Relaxed structures: In0.375Ga0.625As0.4375Sb0.5625/In0.5625Al0.4375As0.6875Sb0.3125 on InAs(001)

Each layer is strained to the substrate's lattice, and an alloy is one quasirandom cell.

A superlattice of the two layers (Al10As27Ga15In23Sb21), relaxed in r2SCAN:
96
Lattice="8.6069 0 0 0 8.6069 0 0 0 36.1245" pbc="T T T"
Ga 4.314 0.041 0.631
In 0.016 0.087 0.619
Ga 8.527 4.208 0.671
Ga 4.385 4.257 0.672
As 6.464 4.234 2.024
Sb 6.375 0.015 2.205
Sb 2.143 4.259 2.178
Sb 2.249 0.031 2.291
In 6.423 6.27 3.652
Ga 2.187 6.413 3.735
Ga 2.112 2.187 3.842
In 6.511 2.287 3.773
As 0.078 2.202 5.257
Sb 0.06 6.433 5.267
Sb 4.245 2.278 5.384
Sb 4.246 6.307 5.385
In 4.392 0.004 6.943
In 8.54 0.115 6.856
In 0.028 4.219 6.959
Ga 4.28 4.272 7.056
As 6.366 4.272 8.414
As 6.483 0.048 8.52
As 2.243 4.254 8.453
Sb 2.14 0.032 8.557
Ga 6.43 6.43 9.736
Ga 2.177 6.304 9.815
Ga 6.424 2.198 9.874
Ga 2.181 2.29 9.962
As 8.595 2.298 11.201
Sb 8.592 6.318 11.225
As 4.31 2.2 11.305
Sb 4.312 6.436 11.344
In 0.053 0.104 12.651
Ga 4.252 0.146 12.707
Ga 4.374 4.182 12.809
Ga 8.53 4.196 12.773
As 6.471 4.207 14.135
Sb 6.377 0.048 14.196
Sb 2.128 4.244 14.311
Sb 2.223 0.058 14.405
In 6.411 6.319 15.676
Ga 2.189 6.425 15.83
In 6.545 2.241 15.872
Ga 2.074 2.185 15.989
Sb 0.033 6.461 17.325
As 0.06 2.166 17.423
Sb 4.266 6.343 17.449
Sb 4.258 2.273 17.455
In 8.556 0.07 19.026
In 8.588 4.257 19.02
In 4.355 0.021 19.053
Al 4.305 4.29 19.114
As 2.239 4.294 20.422
As 2.151 0.028 20.477
As 6.35 4.284 20.534
As 6.452 0.038 20.679
Al 6.353 6.418 21.885
In 2.234 6.452 21.915
In 2.184 2.176 21.974
Al 6.417 2.212 21.988
As 8.516 2.287 23.348
As 4.408 6.436 23.418
Sb 8.504 6.357 23.409
As 4.395 2.173 23.452
Al 4.356 8.596 24.704
Al 4.264 4.312 24.796
In 8.534 0.131 24.862
Al 0.068 4.188 24.909
As 2.198 4.306 26.204
Sb 6.43 4.22 26.348
Sb 2.28 8.593 26.317
Sb 6.29 0.079 26.482
In 2.301 2.272 27.891
Al 6.29 2.201 28.016
In 2.188 6.329 27.96
In 6.433 6.406 28.059
Sb 8.535 2.158 29.397
As 4.378 2.286 29.527
As 0.018 6.431 29.498
As 4.295 6.333 29.591
In 4.323 0.027 30.955
Al 4.342 4.288 30.979
In 8.535 4.358 31.091
In 8.571 8.535 31.069
As 2.283 4.287 32.315
As 2.183 0.006 32.469
As 6.281 4.303 32.545
As 6.4 0 32.618
In 2.185 2.206 33.908
Al 6.401 2.176 33.922
In 2.332 6.395 33.868
Al 6.288 6.435 33.887
As 8.504 2.266 35.266
Sb 8.537 6.339 35.267
As 4.387 2.157 35.396
As 4.404 6.445 35.483
